Relaxed point defects in InGa2O3N (C2/m)

Each is one defect in a periodic cell, named by the atoms that it adds and removes. Nearby atoms may have rearranged, and its site needn't be the most stable one. Unless it was free, the lattice is the bulk crystal's, which may come from another functional.

One interstitial In atom (Ga24In13N12O36, charge +1), loosely relaxed in r2SCAN:
85
Lattice="0 -9.8278 0 8.7871 -4.9139 0.0479 -1.2098 0 11.2525" pbc="T T T"
O 5.687 -8.445 0.511
O 5.687 -4.655 0.512
O 5.426 -11.467 0.62
Ga 7.631 -8.268 0.745
Ga 7.629 -4.828 0.748
Ga 7.342 -11.464 0.79
N 0.762 -9.87 1.088
N 0.901 -6.551 1.078
N 0.764 -3.233 1.087
In 2.969 -6.547 1.158
In 4.252 -9.809 1.43
In 4.249 -3.293 1.429
In 5.373 -6.552 1.527
O 7.565 -13.03 1.892
O 7.563 -9.895 1.889
O 7.38 -6.549 1.857
Ga 1.22 -1.637 2.013
Ga 0.935 -8.272 2.085
Ga 0.929 -4.831 2.084
O 3.092 -11.464 2.227
O 2.909 -8.393 2.322
O 2.903 -4.705 2.325
O 5.056 -9.812 3.435
O 5.056 -3.294 3.434
Ga 6.919 -13.089 3.739
Ga 6.92 -9.837 3.739
O 5.155 -6.552 3.66
O 0.789 -8.176 3.942
Ga 7.092 -6.548 3.868
O 0.78 -4.928 3.94
O 0.73 -1.638 3.856
In 3.833 -11.465 4.259
In 3.798 -8.185 4.269
In 3.799 -4.916 4.268
N 7.365 -11.463 4.586
N 7.421 -8.23 4.6
N 7.423 -4.865 4.601
Ga 0.683 -9.82 4.916
Ga 0.636 -6.552 4.917
Ga 0.682 -3.284 4.917
O 2.681 -9.849 5.118
O 2.675 -6.548 5.123
O 2.679 -3.251 5.118
O 4.88 -11.467 6.156
O 4.879 -8.196 6.184
O 4.879 -4.908 6.184
Ga 6.905 -11.466 6.466
Ga 6.915 -8.202 6.478
Ga 6.914 -4.899 6.477
N 0.18 -9.835 6.788
N 0.168 -6.555 6.792
N 0.179 -3.274 6.79
In 3.783 -9.834 7.038
In 3.77 -6.551 7.038
In 3.78 -3.268 7.037
O 6.67 -13.092 7.439
O 6.669 -9.838 7.438
O 6.712 -6.549 7.433
Ga 0.673 -8.195 7.614
Ga 0.672 -4.913 7.615
Ga 0.664 -1.639 7.622
O 2.55 -11.464 7.826
O 2.551 -8.205 7.82
O 2.55 -4.897 7.82
O 4.43 -9.844 9.108
O 4.462 -6.551 9.126
O 4.428 -3.257 9.107
Ga 6.324 -13.122 9.289
Ga 6.328 -9.805 9.288
Ga 6.354 -6.548 9.281
O 0.07 -8.227 9.407
O 0.067 -4.878 9.408
O 0.307 -1.636 9.489
In 3.181 -11.464 9.887
In 3.264 -8.189 9.878
In 3.266 -4.911 9.878
N 6.813 -8.17 10.123
N 6.811 -4.926 10.125
N 6.698 -11.463 10.202
Ga -0.123 -6.553 10.279
O 1.91 -6.549 10.272
Ga 0.058 -9.833 10.443
Ga 0.058 -3.268 10.441
O 2.067 -9.775 10.737
O 2.065 -3.324 10.734

One interstitial In atom (Ga24In13N12O36, charge +2, atomic moments summing to 0.9 μB), loosely relaxed in r2SCAN:
85
Lattice="0 -9.8278 0 8.7871 -4.9139 0.0479 -1.2098 0 11.2525" pbc="T T T"
O 5.63 -8.364 0.529
O 5.626 -4.738 0.528
O 5.423 -11.467 0.608
Ga 7.63 -8.258 0.747
Ga 7.627 -4.839 0.748
Ga 7.34 -11.463 0.791
N 0.775 -9.868 1.09
N 0.852 -6.553 1.084
N 0.777 -3.238 1.09
In 2.911 -6.549 1.197
In 4.256 -9.822 1.423
In 4.253 -3.28 1.422
In 5.389 -6.552 1.578
O 7.529 -13.05 1.874
O 7.529 -9.874 1.873
O 7.418 -6.548 1.857
Ga 1.223 -1.639 2.015
Ga 0.907 -8.269 2.079
Ga 0.904 -4.835 2.079
O 3.094 -11.463 2.232
O 2.943 -8.348 2.301
O 2.94 -4.752 2.301
O 5.039 -9.804 3.428
O 5.038 -3.3 3.426
Ga 6.902 -13.089 3.733
Ga 6.903 -9.834 3.734
O 5.153 -6.55 3.65
O 0.808 -8.182 3.928
Ga 7.135 -6.547 3.87
O 0.804 -4.925 3.928
O 0.718 -1.639 3.855
In 3.836 -11.464 4.265
In 3.799 -8.19 4.288
In 3.799 -4.911 4.287
N 7.368 -11.461 4.567
N 7.42 -8.236 4.601
N 7.421 -4.857 4.6
Ga 0.686 -9.819 4.92
Ga 0.638 -6.553 4.906
Ga 0.686 -3.286 4.919
O 2.68 -9.849 5.112
O 2.681 -6.549 5.114
O 2.679 -3.25 5.111
O 4.883 -11.467 6.157
O 4.883 -8.199 6.188
O 4.882 -4.905 6.188
Ga 6.908 -11.464 6.454
Ga 6.916 -8.202 6.481
Ga 6.916 -4.896 6.48
N 0.178 -9.836 6.789
N 0.167 -6.556 6.78
N 0.178 -3.274 6.789
In 3.78 -9.837 7.034
In 3.778 -6.551 7.035
In 3.777 -3.266 7.032
O 6.679 -13.086 7.441
O 6.678 -9.839 7.44
O 6.71 -6.548 7.437
Ga 0.67 -8.194 7.604
Ga 0.67 -4.915 7.603
Ga 0.661 -1.64 7.621
O 2.549 -11.465 7.821
O 2.552 -8.196 7.815
O 2.552 -4.906 7.815
O 4.426 -9.852 9.109
O 4.459 -6.551 9.126
O 4.424 -3.249 9.107
Ga 6.314 -13.115 9.281
Ga 6.317 -9.808 9.281
Ga 6.353 -6.547 9.285
O 0.125 -8.209 9.422
O 0.123 -4.899 9.421
O 0.311 -1.638 9.494
In 3.166 -11.464 9.879
In 3.267 -8.202 9.853
In 3.265 -4.9 9.852
N 6.813 -8.18 10.126
N 6.811 -4.913 10.127
N 6.686 -11.462 10.196
Ga -0.145 -6.553 10.292
Ga 0.069 -9.828 10.443
O 1.975 -6.551 10.382
Ga 0.068 -3.277 10.441
O 2.078 -9.772 10.74
O 2.076 -3.326 10.737

O in place of one N atom (Ga24In12N11O37, charge +1), loosely relaxed in r2SCAN:
84
Lattice="0 -9.8278 0 8.7871 -4.9139 0.0479 -1.2098 0 11.2525" pbc="T T T"
O 5.497 -4.919 0.543
O 5.497 -11.472 0.563
O 5.495 -8.195 0.562
Ga 7.532 -11.466 0.82
Ga 7.531 -8.195 0.819
Ga 7.528 -4.918 0.806
N 0.792 -9.834 1.119
N 0.791 -6.565 1.132
N 0.79 -3.277 1.13
In 4.371 -9.833 1.414
In 4.38 -6.554 1.411
In 4.38 -3.282 1.411
O 7.339 -13.118 1.817
O 7.355 -9.83 1.827
O 7.338 -6.544 1.819
Ga 1.253 -8.203 1.986
Ga 1.249 -4.92 1.981
Ga 1.251 -1.637 1.985
O 3.14 -11.474 2.238
O 3.141 -8.189 2.238
O 3.147 -4.917 2.197
O 5.077 -9.832 3.468
O 5.083 -6.528 3.48
O 5.083 -3.308 3.479
Ga 6.975 -13.06 3.653
Ga 6.969 -9.83 3.683
Ga 6.975 -6.6 3.655
O 0.708 -8.248 3.848
O 0.706 -1.591 3.847
O 0.854 -4.918 3.854
In 3.897 -11.478 4.259
In 3.898 -8.184 4.26
In 3.791 -4.917 4.25
O 7.276 -4.915 4.544
N 7.399 -11.464 4.568
N 7.398 -8.195 4.569
Ga 0.83 -9.833 4.886
Ga 0.659 -6.558 4.855
Ga 0.657 -3.278 4.857
O 2.751 -9.83 5.103
O 2.686 -6.585 5.092
O 2.683 -3.246 5.092
O 4.902 -11.481 6.19
O 4.904 -8.184 6.19
O 4.905 -4.917 6.165
Ga 6.932 -11.465 6.469
Ga 6.932 -8.196 6.47
Ga 6.891 -4.917 6.503
N 0.142 -9.833 6.682
N 0.184 -6.555 6.752
N 0.183 -3.286 6.754
In 3.754 -6.561 7.037
In 3.751 -3.274 7.038
In 3.812 -9.831 7.06
O 6.738 -13.106 7.46
O 6.707 -9.831 7.454
O 6.736 -6.554 7.461
Ga 0.628 -8.196 7.608
Ga 0.648 -4.92 7.619
Ga 0.627 -1.642 7.608
O 2.523 -11.445 7.805
O 2.525 -8.216 7.804
O 2.543 -4.917 7.805
O 4.433 -9.831 9.121
O 4.422 -6.562 9.094
O 4.423 -3.273 9.094
Ga 6.313 -13.1 9.323
Ga 6.329 -9.828 9.323
Ga 6.312 -6.556 9.324
O 0.259 -8.2 9.467
O 0.255 -4.917 9.477
O 0.252 -1.632 9.467
In 3.188 -11.466 9.887
In 3.185 -8.196 9.886
In 3.192 -4.916 9.884
N 6.795 -11.467 10.176
N 6.794 -8.188 10.176
N 6.787 -4.913 10.167
Ga 0.05 -9.829 10.473
Ga 0.053 -6.558 10.476
Ga 0.052 -3.274 10.474
O 2.079 -3.273 10.75
O 2.079 -9.831 10.76
O 2.08 -6.556 10.751

O in place of one Ga atom (Ga23In12N12O37, charge +1, atomic moments summing to 1.5 μB), loosely relaxed in r2SCAN:
84
Lattice="0 -9.8278 0 8.7871 -4.9139 0.0479 -1.2098 0 11.2525" pbc="T T T"
O 5.486 -11.481 0.524
O 5.471 -4.912 0.544
O 5.478 -8.16 0.552
Ga 7.52 -11.426 0.771
Ga 7.522 -8.192 0.811
Ga 7.519 -4.922 0.785
N 0.786 -9.812 1.128
N 0.805 -6.59 1.086
N 0.811 -3.24 1.106
In 4.444 -9.825 1.421
In 4.308 -6.533 1.397
In 4.318 -3.282 1.377
O 7.511 -9.822 1.672
O 7.323 -13.095 1.751
O 7.354 -6.534 1.803
Ga 1.273 -8.179 1.972
Ga 1.058 -4.919 1.98
Ga 1.259 -1.624 1.965
O 3.151 -11.462 2.171
O 3.076 -4.905 2.212
O 3.147 -8.186 2.251
O 5.078 -6.529 3.448
Ga 6.94 -13.285 3.526
O 4.99 -9.884 3.479
O 5.07 -3.25 3.452
Ga 6.959 -6.52 3.629
O 0.656 -8.082 3.846
O 0.849 -4.977 3.908
O 0.884 -1.634 3.852
O 6.917 -10.426 3.968
In 3.755 -11.44 4.233
In 3.851 -4.892 4.214
In 3.982 -8.218 4.252
N 7.055 -11.471 4.526
N 7.418 -4.914 4.55
N 7.469 -7.999 4.668
Ga 0.665 -9.816 4.847
Ga 0.701 -3.299 4.835
Ga 0.995 -6.553 4.905
O 2.658 -9.76 5.104
O 2.832 -6.585 5.127
O 2.71 -3.273 5.098
O 4.928 -11.441 6.19
O 4.93 -8.224 6.216
O 4.913 -4.888 6.154
Ga 6.922 -4.917 6.447
Ga 6.911 -8.171 6.503
N 0.113 -6.554 6.618
Ga 6.85 -11.455 6.659
N 0.171 -9.83 6.736
N 0.194 -3.254 6.733
In 3.699 -9.808 7.027
In 3.753 -3.28 7.022
In 3.863 -6.542 7.065
O 6.748 -13.121 7.482
O 6.806 -9.798 7.514
O 6.694 -6.527 7.459
Ga 0.614 -8.194 7.593
Ga 0.601 -4.906 7.593
Ga 0.638 -1.625 7.613
O 2.537 -11.462 7.797
O 2.512 -8.136 7.792
O 2.511 -4.942 7.764
O 4.417 -9.808 9.068
O 4.433 -6.538 9.116
O 4.413 -3.285 9.071
Ga 6.296 -13.111 9.339
Ga 6.332 -6.536 9.328
Ga 6.296 -9.801 9.361
O 0.248 -8.182 9.443
O 0.265 -4.919 9.449
O 0.246 -1.627 9.463
In 3.197 -11.451 9.882
In 3.185 -8.181 9.887
In 3.161 -4.911 9.864
N 6.786 -11.463 10.127
N 6.794 -8.165 10.16
N 6.801 -4.903 10.17
Ga 0.069 -9.816 10.477
Ga 0.048 -6.553 10.459
Ga 0.048 -3.272 10.469
O 2.084 -9.814 10.749
O 2.069 -6.547 10.721
O 2.072 -3.265 10.7

O in place of one Ga atom (Ga23In12N12O37, charge +3, atomic moments summing to 1.5 μB), loosely relaxed in r2SCAN:
84
Lattice="0 -9.8278 0 8.7871 -4.9139 0.0479 -1.2098 0 11.2525" pbc="T T T"
O 5.462 -11.547 0.437
O 5.466 -8.096 0.424
O 5.513 -4.884 0.537
Ga 7.544 -11.424 0.832
Ga 7.525 -8.225 0.771
Ga 7.535 -4.86 0.817
N 0.793 -9.829 1.129
N 0.826 -6.523 1.112
N 0.795 -3.299 1.087
In 4.679 -9.82 1.411
In 4.41 -6.534 1.379
In 4.431 -3.26 1.41
O 7.095 -9.814 1.582
O 7.372 -6.55 1.717
O 7.367 -13.042 1.858
Ga 1.355 -8.187 1.885
Ga 1.345 -4.892 1.937
Ga 1.301 -1.662 1.911
O 3.167 -11.497 2.205
O 3.219 -8.164 2.206
O 3.252 -4.882 2.294
O 5.048 -9.866 3.505
O 5.258 -6.592 3.464
Ga 7.152 -6.381 3.514
O 5.303 -12.956 3.578
Ga 7.246 -13.016 3.737
O 0.726 -8.121 3.735
O 0.843 -4.912 3.81
O 0.596 -1.774 3.809
O 7.04 -9.343 4.042
In 3.883 -11.436 4.202
In 3.99 -8.234 4.202
In 4.214 -4.867 4.237
N 7.097 -8.265 4.532
Ga 1.206 -6.542 4.621
N 7.447 -4.881 4.578
Ga 0.665 -9.837 4.844
Ga 0.976 -3.334 4.835
O 2.604 -9.815 5.027
O 2.993 -6.534 5.019
O 2.821 -3.303 5.037
N 7.722 -11.733 5.469
N 0.118 -6.668 6.175
O 4.66 -11.441 6.266
O 4.917 -8.274 6.252
O 4.956 -4.869 6.269
Ga 6.924 -4.91 6.485
N 0.05 -3.31 6.543
N 0.148 -9.862 6.729
Ga 6.795 -8.225 6.688
Ga 6.393 -11.492 6.755
In 3.451 -9.809 7.032
In 3.789 -6.553 7.046
In 3.579 -3.337 7.059
O 6.774 -6.552 7.525
Ga 0.413 -4.96 7.507
O 6.87 -13.089 7.606
O 6.885 -9.904 7.598
Ga 0.453 -8.232 7.602
Ga 0.475 -1.679 7.608
O 2.381 -8.083 7.726
O 2.346 -5.011 7.657
O 2.376 -11.534 7.783
O 4.323 -9.827 9.008
O 4.352 -3.312 9.04
O 4.366 -6.532 9.074
Ga 6.222 -13.126 9.415
Ga 6.179 -9.84 9.432
Ga 6.246 -6.536 9.388
O 0.24 -4.945 9.376
O 0.275 -8.171 9.462
O 0.221 -1.658 9.466
In 3.074 -11.476 9.875
In 3.059 -8.177 9.865
In 3.097 -4.919 9.858
N 6.773 -8.192 10.13
N 6.755 -11.48 10.181
N 6.788 -4.911 10.193
Ga 0.029 -3.308 10.435
Ga 0.057 -9.836 10.475
Ga 0.019 -6.534 10.454
O 2.031 -6.514 10.748
O 2.025 -3.314 10.731
O 2.057 -9.827 10.767

O in place of one Ga atom (Ga23In12N12O37, charge -1), loosely relaxed in r2SCAN:
84
Lattice="0 -9.8278 0 8.7871 -4.9139 0.0479 -1.2098 0 11.2525" pbc="T T T"
O 8.08 -4.968 0.337
O 5.481 -11.482 0.605
O 5.479 -8.172 0.606
O 5.275 -4.92 0.578
N 0.699 -9.84 0.848
Ga 7.52 -11.465 0.877
Ga 7.517 -8.178 0.878
N 0.827 -6.497 1.069
N 0.823 -3.334 1.068
In 4.323 -9.829 1.433
In 4.235 -6.552 1.402
In 4.249 -3.279 1.403
O 7.31 -9.824 1.866
Ga 0.912 -8.172 1.959
Ga 1.209 -4.914 1.995
Ga 0.923 -1.665 1.969
O 7.645 -12.91 2.053
O 2.986 -11.422 2.13
O 2.985 -8.241 2.129
O 7.655 -6.75 2.073
O 3.077 -4.911 2.275
O 4.972 -9.83 3.491
O 4.993 -6.593 3.455
O 4.995 -3.237 3.455
Ga 6.879 -13.086 3.708
Ga 6.879 -9.826 3.721
Ga 6.875 -6.567 3.715
O 0.944 -8.202 3.894
O 0.793 -4.915 3.852
O 0.955 -1.629 3.903
In 3.652 -11.467 4.211
In 3.655 -8.19 4.209
In 3.822 -4.913 4.267
N 7.372 -11.455 4.604
N 7.372 -8.197 4.605
N 7.368 -4.911 4.58
Ga 0.623 -6.545 4.85
Ga 0.631 -9.827 4.866
Ga 0.623 -3.286 4.853
O 2.675 -9.825 5.189
O 2.671 -6.517 5.151
O 2.672 -3.311 5.155
O 4.881 -11.492 6.142
O 4.88 -8.171 6.142
O 4.904 -4.917 6.175
Ga 6.912 -11.472 6.472
Ga 6.912 -8.189 6.471
Ga 6.934 -4.914 6.473
N 0.195 -9.831 6.768
N 0.194 -6.55 6.758
N 0.194 -3.287 6.761
In 3.857 -9.829 7.032
In 3.802 -6.551 7.04
In 3.805 -3.281 7.043
O 6.715 -13.111 7.479
O 6.67 -9.829 7.451
O 6.717 -6.547 7.47
Ga 0.716 -8.18 7.577
Ga 0.687 -4.919 7.606
Ga 0.716 -1.654 7.576
O 2.595 -11.46 7.834
O 2.595 -8.196 7.835
O 2.565 -4.915 7.849
O 4.486 -9.828 9.115
O 4.492 -6.525 9.105
O 4.491 -3.302 9.109
Ga 6.393 -9.823 9.336
Ga 6.379 -6.57 9.343
Ga 6.376 -13.077 9.358
O 0.247 -8.157 9.405
O 0.171 -4.912 9.436
O 0.257 -1.669 9.407
In 3.307 -11.482 9.892
In 3.311 -8.171 9.892
In 3.238 -4.914 9.918
N 6.98 -4.913 10.138
N 6.781 -11.457 10.213
N 6.78 -8.184 10.211
Ga 0.268 -9.826 10.305
Ga 0.062 -6.545 10.46
Ga 0.063 -3.277 10.462
O 2.153 -9.825 10.683
O 2.066 -6.59 10.658
O 2.069 -3.237 10.665

O in place of one Ga atom (Ga23In12N12O37, charge -3), loosely relaxed in r2SCAN:
84
Lattice="0 -9.8278 0 8.7871 -4.9139 0.0479 -1.2098 0 11.2525" pbc="T T T"
O 5.424 -11.402 0.625
O 5.448 -8.199 0.612
O 5.256 -4.858 0.615
Ga 7.504 -8.133 0.825
Ga 7.486 -11.44 0.87
N 1.365 -9.802 1.122
N 0.806 -6.486 1.074
N 0.813 -3.296 1.064
In 3.846 -9.807 1.394
In 4.35 -6.519 1.435
In 4.285 -3.252 1.434
O 7.396 -9.795 1.858
O 7.629 -12.948 1.984
Ga 0.944 -8.168 1.966
Ga 1.206 -4.888 1.985
Ga 0.892 -1.606 1.957
O 7.636 -6.727 2.069
O 3.037 -11.597 2.282
O 3.057 -8.005 2.273
O 3.082 -4.903 2.29
O 4.943 -9.817 3.419
O 5.065 -6.53 3.519
O 5.06 -3.278 3.506
Ga 6.948 -13.098 3.685
Ga 6.836 -9.813 3.651
Ga 6.946 -6.553 3.743
O 0.868 -8.185 3.915
O 0.86 -4.904 3.873
O 0.869 -1.634 3.927
In 3.763 -11.472 4.257
In 3.764 -8.167 4.256
In 3.809 -4.901 4.277
N 7.365 -11.426 4.562
N 7.365 -8.226 4.599
N 7.402 -4.898 4.609
Ga 0.631 -6.532 4.849
Ga 0.643 -9.826 4.895
Ga 0.629 -3.282 4.866
O 2.671 -9.818 5.154
O 2.689 -6.524 5.164
O 2.685 -3.286 5.17
O 4.876 -11.462 6.169
O 4.875 -8.209 6.166
O 4.902 -4.905 6.201
Ga 6.921 -11.454 6.43
Ga 6.919 -8.21 6.458
Ga 6.939 -4.914 6.496
N 0.199 -6.549 6.746
N 0.202 -9.831 6.809
N 0.199 -3.283 6.773
In 3.77 -9.83 7.034
In 3.809 -6.55 7.039
In 3.79 -3.277 7.052
O 6.713 -13.067 7.429
O 6.722 -9.843 7.441
O 6.701 -6.587 7.416
Ga 0.688 -8.17 7.621
Ga 0.683 -4.921 7.614
Ga 0.67 -1.654 7.649
O 2.567 -11.476 7.835
O 2.576 -8.177 7.826
O 2.566 -4.914 7.856
O 4.477 -9.838 9.067
O 4.478 -6.535 9.068
O 4.477 -3.288 9.104
Ga 6.369 -13.058 9.323
Ga 6.368 -9.862 9.312
O 0.263 -8.11 9.436
Ga 6.369 -6.611 9.355
O 0.231 -4.932 9.446
O 0.247 -1.686 9.472
In 3.296 -11.477 9.915
In 3.317 -8.163 9.905
In 3.254 -4.916 9.945
N 7.047 -4.873 9.876
N 6.761 -11.459 10.211
N 6.788 -8.267 10.162
Ga 0.099 -9.804 10.46
O 2.132 -9.809 10.53
Ga 0.083 -6.538 10.482
Ga 0.066 -3.292 10.467
O 2.098 -6.581 10.701
O 2.076 -3.24 10.676
O 6.38 -5.607 11.004

O in place of one Ga atom (Ga23In12N12O37, charge +2, atomic moments summing to 0.7 μB), loosely relaxed in r2SCAN:
84
Lattice="0 -9.8278 0 8.7871 -4.9139 0.0479 -1.2098 0 11.2525" pbc="T T T"
O 5.46 -11.564 0.432
O 5.462 -8.085 0.428
O 5.508 -4.892 0.534
Ga 7.542 -11.432 0.816
Ga 7.529 -8.223 0.773
Ga 7.53 -4.882 0.821
N 0.791 -9.836 1.127
N 0.822 -6.531 1.104
N 0.792 -3.305 1.085
In 4.72 -9.823 1.428
In 4.387 -6.534 1.382
In 4.419 -3.266 1.409
O 7.087 -9.823 1.544
O 7.379 -6.56 1.737
O 7.37 -13.053 1.843
Ga 1.351 -8.193 1.887
Ga 1.325 -4.898 1.94
Ga 1.296 -1.668 1.92
O 3.162 -11.516 2.188
O 3.207 -8.157 2.208
O 3.234 -4.878 2.277
O 5.209 -6.563 3.441
O 5.02 -9.874 3.503
O 5.296 -12.961 3.572
Ga 7.115 -6.474 3.552
Ga 7.231 -13.05 3.719
O 0.712 -8.122 3.731
O 0.871 -4.913 3.815
O 0.675 -1.765 3.813
In 3.861 -11.427 4.194
O 7.124 -9.299 4.166
In 4.008 -8.236 4.209
In 4.183 -4.862 4.233
N 7.093 -8.162 4.634
Ga 1.186 -6.549 4.63
N 7.444 -4.911 4.561
Ga 0.66 -9.854 4.835
Ga 0.965 -3.33 4.847
O 2.589 -9.804 5.039
O 2.978 -6.536 5.025
O 2.828 -3.306 5.04
N 7.73 -11.724 5.455
N 0.139 -6.667 6.213
O 4.654 -11.438 6.259
O 4.86 -8.279 6.279
O 4.952 -4.867 6.262
Ga 6.927 -4.909 6.472
Ga 6.809 -8.205 6.605
N 0.112 -3.306 6.581
Ga 6.397 -11.462 6.723
N 0.147 -9.866 6.732
In 3.455 -9.796 7.033
In 3.792 -6.555 7.046
In 3.588 -3.333 7.056
O 6.754 -6.552 7.503
Ga 0.434 -4.957 7.509
O 6.847 -13.076 7.58
O 6.866 -9.874 7.57
Ga 0.464 -8.227 7.591
Ga 0.494 -1.683 7.609
O 2.368 -5.013 7.684
O 2.393 -11.52 7.8
O 2.375 -8.078 7.753
O 4.332 -9.826 9.018
O 4.358 -3.311 9.04
O 4.375 -6.536 9.079
Ga 6.235 -13.125 9.397
Ga 6.198 -9.829 9.409
Ga 6.26 -6.541 9.367
O 0.222 -4.95 9.372
O 0.245 -8.178 9.453
O 0.221 -1.658 9.466
In 3.081 -11.472 9.881
In 3.072 -8.179 9.869
In 3.117 -4.925 9.858
N 6.778 -8.187 10.13
N 6.755 -11.478 10.164
N 6.784 -4.914 10.189
Ga 0.019 -6.539 10.446
Ga 0.03 -3.311 10.434
Ga 0.058 -9.839 10.477
O 2.026 -6.516 10.737
O 2.024 -3.321 10.718
O 2.055 -9.822 10.766

O in place of one Ga atom (Ga23In12N12O37, charge +4, atomic moments summing to 0.8 μB), loosely relaxed in r2SCAN:
84
Lattice="0 -9.8278 0 8.7871 -4.9139 0.0479 -1.2098 0 11.2525" pbc="T T T"
O 5.472 -11.551 0.439
O 5.467 -8.1 0.44
O 5.508 -4.895 0.53
Ga 7.539 -11.419 0.823
Ga 7.525 -8.222 0.776
Ga 7.519 -4.883 0.807
N 0.822 -6.52 1.13
N 0.798 -3.281 1.078
N 0.78 -9.847 1.159
In 4.692 -9.827 1.423
In 4.416 -6.537 1.391
In 4.427 -3.266 1.401
O 7.101 -9.814 1.584
O 7.354 -6.555 1.726
O 7.36 -13.055 1.812
Ga 1.363 -8.197 1.866
Ga 1.364 -4.87 1.899
Ga 1.316 -1.667 1.929
O 3.177 -11.499 2.213
O 3.217 -8.163 2.22
O 3.26 -4.889 2.292
O 5.056 -9.872 3.518
O 5.264 -6.588 3.487
Ga 7.16 -6.382 3.524
O 5.291 -12.963 3.56
Ga 7.214 -13.047 3.662
O 0.705 -8.121 3.714
O 0.857 -4.863 3.754
O 0.589 -1.766 3.816
O 7.027 -9.357 4.041
In 3.888 -11.437 4.208
In 4.004 -8.237 4.206
In 4.216 -4.863 4.238
N 7.102 -8.28 4.532
Ga 1.259 -6.517 4.456
N 7.457 -4.861 4.576
Ga 0.674 -9.832 4.833
Ga 0.982 -3.323 4.827
O 2.601 -9.81 5.033
O 2.984 -6.535 5.026
O 2.824 -3.301 5.042
N 7.67 -11.664 5.409
N -0.02 -6.433 5.878
O 4.667 -11.451 6.278
O 4.895 -8.269 6.265
O 4.96 -4.86 6.28
Ga 6.915 -4.921 6.472
N 0.045 -3.311 6.533
N 0.139 -9.896 6.72
Ga 6.779 -8.22 6.68
Ga 6.379 -11.49 6.811
In 3.449 -9.807 7.033
In 3.761 -6.551 7.054
In 3.569 -3.338 7.062
O 6.775 -6.553 7.519
O 6.998 -13.06 7.612
O 6.901 -9.896 7.6
Ga 0.412 -4.896 7.559
Ga 0.48 -1.713 7.607
O 2.314 -8.085 7.737
O 2.328 -5.011 7.657
O 2.377 -11.531 7.786
Ga 0.451 -8.457 7.815
O 4.323 -9.815 9.002
O 4.381 -3.317 9.023
O 4.357 -6.547 9.066
Ga 6.24 -13.129 9.432
Ga 6.18 -9.829 9.44
Ga 6.24 -6.542 9.381
O 0.239 -4.937 9.402
O 0.229 -1.66 9.461
O 0.275 -8.21 9.595
In 3.096 -11.481 9.875
In 3.069 -8.179 9.896
In 3.114 -4.925 9.865
N 6.774 -8.187 10.134
N 6.769 -11.473 10.174
N 6.795 -4.926 10.191
Ga 0.033 -3.292 10.442
Ga 0.066 -9.893 10.543
Ga 0.026 -6.517 10.488
O 2.037 -3.314 10.719
O 2.073 -9.847 10.785
O 2.032 -6.512 10.752

O in place of one Ga atom (Ga23In12N12O37, charge -2, atomic moments summing to 0.8 μB), loosely relaxed in r2SCAN:
84
Lattice="0 -9.8278 0 8.7871 -4.9139 0.0479 -1.2098 0 11.2525" pbc="T T T"
O 5.446 -11.431 0.626
O 5.455 -8.2 0.623
O 5.221 -4.904 0.554
Ga 7.496 -11.449 0.876
Ga 7.495 -8.149 0.854
N 1.31 -9.824 1.114
N 0.818 -6.502 1.081
N 0.813 -3.315 1.068
In 3.92 -9.825 1.413
In 4.303 -6.544 1.426
In 4.304 -3.268 1.428
O 7.378 -9.805 1.852
O 7.627 -12.927 2.005
Ga 0.928 -8.186 1.969
Ga 1.215 -4.904 1.99
Ga 0.923 -1.634 1.974
O 7.648 -6.729 2.055
O 3.048 -11.591 2.259
O 3.055 -8.056 2.256
O 3.091 -4.906 2.279
O 4.962 -9.828 3.433
O 5.062 -6.538 3.497
O 5.066 -3.284 3.493
Ga 6.951 -13.09 3.697
Ga 6.855 -9.822 3.661
Ga 6.942 -6.554 3.721
O 0.876 -8.19 3.91
O 0.858 -4.913 3.875
O 0.89 -1.64 3.921
In 3.772 -11.478 4.249
In 3.776 -8.175 4.247
In 3.818 -4.909 4.268
N 7.374 -11.427 4.581
N 7.372 -8.223 4.585
N 7.411 -4.903 4.583
Ga 0.657 -9.828 4.881
Ga 0.635 -6.545 4.859
Ga 0.637 -3.284 4.862
O 2.688 -9.823 5.153
O 2.693 -6.534 5.159
O 2.699 -3.289 5.166
O 4.886 -11.461 6.184
O 4.876 -8.206 6.182
O 4.904 -4.914 6.201
Ga 6.919 -11.451 6.44
Ga 6.917 -8.224 6.432
Ga 6.935 -4.909 6.446
N 0.199 -9.833 6.787
N 0.197 -6.563 6.768
N 0.2 -3.28 6.769
In 3.762 -9.83 7.043
In 3.783 -6.554 7.043
In 3.795 -3.277 7.052
O 6.727 -13.088 7.425
O 6.724 -6.578 7.373
O 6.749 -9.832 7.459
Ga 0.674 -8.193 7.631
Ga 0.66 -4.92 7.613
Ga 0.679 -1.646 7.624
O 2.552 -4.913 7.843
O 2.562 -11.473 7.852
O 2.557 -8.184 7.856
O 4.502 -9.828 9.069
O 4.487 -6.531 9.077
O 4.488 -3.293 9.095
Ga 6.393 -6.635 9.224
Ga 6.396 -13.025 9.289
Ga 6.391 -9.824 9.326
O 0.148 -8.208 9.459
O 0.215 -4.918 9.456
O 0.175 -1.62 9.457
In 3.347 -11.479 9.91
In 3.357 -8.169 9.909
In 3.185 -4.911 9.901
N 6.798 -4.934 9.961
N 6.779 -11.445 10.212
N 6.784 -8.191 10.184
Ga 0.212 -9.828 10.491
Ga 0.084 -6.553 10.488
Ga 0.081 -3.271 10.479
O 2.174 -9.819 10.563
O 2.061 -6.618 10.652
O 2.06 -3.205 10.655
O 6.371 -5.172 11.22
